Crystal record: RbAgI2O6 (Pm)

This crystal was built from RbKI2O6 (Pm; itself a constructed crystal) by replacing K by Ag.

We optimised the atoms and lattice with plane-wave PBEsol in our DFT code, keeping the symmetry. For comparison we relaxed it with the hybrid HSE06 (VASP) and r2SCAN (our DFT code).

Computing times, on virtual CPUs of a shared AMD EPYC server
Method | k-points | One run
PBEsol (our DFT code) | 6×4×4 | 36 s on 1 CPU
r2SCAN (our DFT code) | 6×4×4 | 41 s on 1 CPU
DD-RSH-CAM (VASP) | 3×2×2 | not given
HSE06 (VASP) | 4×3×3 | not given
One run is the wall time to compute the 10-atom cell from scratch, at fixed geometry with those k-points, plus any analysis of its bands, orbitals and charges, which differs between methods. One run of DD-RSH-CAM (VASP) leaves out the run for its permittivity. Semilocal runs correct the energies, forces and stresses of HSE06 (VASP) for a coarse k-mesh, and a single run's time leaves them out.

A machine-learned potential finds that this structure, once disturbed, distorts and gains at least 21 meV per atom. Spin-orbit coupling is left out of the properties listed below, though the crystal holds I. The formation energy's elemental references include the I2 molecule. The HSE06 k-mesh is coarse, which can put its gap about 0.05 eV off.

The crystal is monoclinic (Pm). Its primitive cell in extended XYZ format, in Å:
10
Lattice="4.4626 0 -0.134 0 6.1437 0 -0.2065 0 6.4957" pbc="T T T"
O 4.119 0 2.881
O 0.129 3.072 6.139
O 2.256 1.653 1.122
O 2.256 4.49 1.122
O 2.25 1.403 4.358
O 2.25 4.74 4.358
Ag 3.829 3.072 3.773
Rb 4.457 0 -0.121
I 2.315 0 3.156
I 2.156 3.072 -0.02

At 0 K, PBEsol finds it unstable, with imaginary vibration at the zone centre (down to 49i cm⁻¹).

Band gap (eV): PBEsol gives 2.11, HSE06 gives 4.08, r2SCAN gives 2.88
Formation energy (eV/atom): PBEsol gives −0.648, HSE06 gives −0.577, r2SCAN gives −0.638
Volume per atom (Å³): PBEsol gives 17.79, HSE06 gives 19.21, r2SCAN gives 18.45
Harmonic-mean electron mass (m_e): PBEsol gives 0.430, r2SCAN gives 0.484

In PBEsol the gap is direct; the conduction edge is mainly I p and O p. Local-orbital LDA in the program CP2K has no result, as its relaxation didn't settle in 14 steps. The machine-learned potential SevenNet-0 has no result, as it relaxes the crystal to another structure.